Relaxed crystal structures

Sc2V3Sb4 (I4/mmm), relaxed in r2SCAN+rVV10:
{"group": "I4/mmm", "cell": {"a": 3.733, "c": 26.549}, "sites": [["Sc", "4e", 0, 0, 0.1287], ["V", "2a", 0, 0, 0], ["V", "4d", 0, 0.5, 0.25], ["Sb", "4e", 0, 0, 0.3233], ["Sb", "4e", 0, 0, 0.4454]]}

Sc2V3Sb4 (P63/mmc), relaxed in r2SCAN+rVV10:
{"group": "P6_3/mmc", "cell": {"a": 4.339, "c": 23.758}, "sites": [["Sb", "2a", 0, 0, 0], ["Sc", "4f", "1/3", "2/3", 0.068], ["Sb", "4f", "2/3", "1/3", 0.1357], ["V", "4e", 0, 0, 0.1987], ["Sb", "2c", "1/3", "2/3", 0.25], ["V", "2d", "2/3", "1/3", 0.25]]}

V3Sb2 (Pna21), relaxed in r2SCAN+rVV10:
{"group": "Pna2_1", "cell": {"a": 7.614, "b": 8.706, "c": 5.507}, "sites": [["V", "4a", 0.0856, 0.124, 0], ["V", "4a", 0.2359, 0.8665, 0.2886], ["V", "4a", 0.2389, 0.8781, 0.771], ["Sb", "4a", 0.0652, 0.5974, 0.5229], ["Sb", "4a", 0.0976, 0.1413, 0.5096]]}

V3Sb2 (P21/m), relaxed in r2SCAN+rVV10:
{"group": "P2_1/m", "cell": {"a": 5.676, "b": 4.213, "c": 7.763, "beta": 103.22}, "sites": [["V", "2e", 0.0403, 0.25, 0.2048], ["V", "2e", 0.1541, 0.25, 0.5666], ["V", "2e", 0.6017, 0.25, 0.2653], ["Sb", "2e", 0.2645, 0.25, 0.9344], ["Sb", "2e", 0.6917, 0.25, 0.6367]]}

V3Sb2 (P21/m), no spin, relaxed in r2SCAN+rVV10:
{"group": "P2_1/m", "cell": {"a": 5.403, "b": 4.27, "c": 7.583, "beta": 101.08}, "sites": [["V", "2e", 0.0435, 0.25, 0.2258], ["V", "2e", 0.1546, 0.25, 0.5541], ["V", "2e", 0.591, 0.25, 0.2707], ["Sb", "2e", 0.2597, 0.25, 0.9316], ["Sb", "2e", 0.6865, 0.25, 0.6418]]}

Sc2V3Sb4 (P21/m), relaxed in r2SCAN+rVV10:
{"group": "P2_1/m", "cell": {"a": 5.757, "b": 4.246, "c": 15.803, "beta": 92.13}, "sites": [["Sb", "2e", 0.7245, 0.75, 0.0295], ["V", "2e", 0.9895, 0.25, 0.1038], ["V", "2e", 0.5202, 0.25, 0.1263], ["Sb", "2e", 0.2282, 0.75, 0.1806], ["V", "2e", 0.7232, 0.75, 0.1987], ["Sc", "2e", 0.2387, 0.25, 0.3114], ["Sb", "2e", 0.7361, 0.25, 0.3033], ["Sb", "2e", 0.2446, 0.75, 0.4386], ["Sc", "2e", 0.7436, 0.75, 0.4339]]}

Sc2V3Sb4 (P21/m), relaxed in r2SCAN+rVV10:
{"group": "P2_1/m", "cell": {"a": 5.786, "b": 4.267, "c": 62.795, "beta": 89.43}, "sites": [["V", "2e", -0.1752, 0.25, 0.0101], ["Sb", "2e", 0.2906, 0.25, 0.0133], ["V", "2e", 0.5176, 0.75, 0.0319], ["V", "2e", 0.9932, 0.75, 0.0288], ["Sb", "2e", -0.2323, 0.25, 0.052], ["Sb", "2e", 0.2289, 0.75, 0.0673], ["V", "2e", 1.0039, 0.25, 0.0905], ["V", "2e", 0.479, 0.25, 0.0872], ["Sb", "2e", -0.2933, 0.75, 0.1058], ["V", "2e", 0.1726, 0.75, 0.1092], ["V", "2e", 0.8225, 0.25, 0.1292], ["Sb", "2e", 0.2848, 0.25, 0.1325], ["V", "2e", -0.0067, 0.75, 0.1489], ["V", "2e", 0.5166, 0.75, 0.1501], ["Sb", "2e", 0.7482, 0.25, 0.171], ["Sb", "2e", 0.2543, 0.75, 0.1867], ["V", "2e", 0.4861, 0.25, 0.21], ["V", "2e", 0.0109, 0.25, 0.2067], ["Sb", "2e", 0.7724, 0.75, 0.2248], ["V", "2e", 0.2858, 0.75, 0.2291], ["Sc", "2e", 0.766, 0.25, 0.2573], ["Sb", "2e", 0.2681, 0.25, 0.2551], ["Sb", "2e", 0.7738, 0.75, 0.289], ["Sc", "2e", 0.2741, 0.75, 0.2883], ["Sc", "2e", 0.7702, 0.25, 0.3212], ["Sb", "2e", 0.27, 0.25, 0.3205], ["Sb", "2e", 0.7663, 0.75, 0.3536], ["Sc", "2e", 0.2664, 0.75, 0.3533], ["Sc", "2e", 0.7628, 0.25, 0.386], ["Sb", "2e", 0.2627, 0.25, 0.3859], ["Sb", "2e", 0.759, 0.75, 0.4186], ["Sc", "2e", 0.259, 0.75, 0.4185], ["Sc", "2e", 0.7555, 0.25, 0.4511], ["Sb", "2e", 0.2554, 0.25, 0.4511], ["Sb", "2e", 0.7518, 0.75, 0.4838], ["Sc", "2e", 0.2518, 0.75, 0.4837]]}

Sc2V3Sb4 (P-1), relaxed in r2SCAN+rVV10:
{"group": "P-1", "cell": {"a": 5.733, "b": 7.204, "c": 20.399, "alpha": 80.94, "beta": 89.26, "gamma": 68.67}, "sites": [["Sc", "2i", 0.0194, 0.4951, 0.2819], ["Sc", "2i", 0.1463, 0.2126, 0.4667], ["Sc", "2i", 0.2775, 0.9267, 0.6591], ["Sc", "2i", 0.4362, 0.6434, 0.4014], ["V", "2i", 0.0243, 0.9307, 0.9058], ["V", "2i", 0.2118, 0.6868, 0.143], ["V", "2i", 0.3023, 0.9252, 0.2199], ["V", "2i", 0.3113, 0.3491, 0.8546], ["V", "2i", 0.3645, 0.7964, 0.0267], ["V", "2i", 0.4559, 0.0363, 0.0969], ["Sb", "2i", 0.0661, 0.3532, 0.5953], ["Sb", "2i", 0.1139, 0.3195, 0.1602], ["Sb", "2i", 0.1369, 0.2046, 0.9731], ["Sb", "2i", 0.2, 0.0733, 0.7904], ["Sb", "2i", 0.2247, 0.0684, 0.3398], ["Sb", "2i", 0.3565, 0.7823, 0.5317], ["Sb", "2i", 0.4529, 0.6031, 0.9193], ["Sb", "2i", 0.485, 0.4957, 0.735]]}
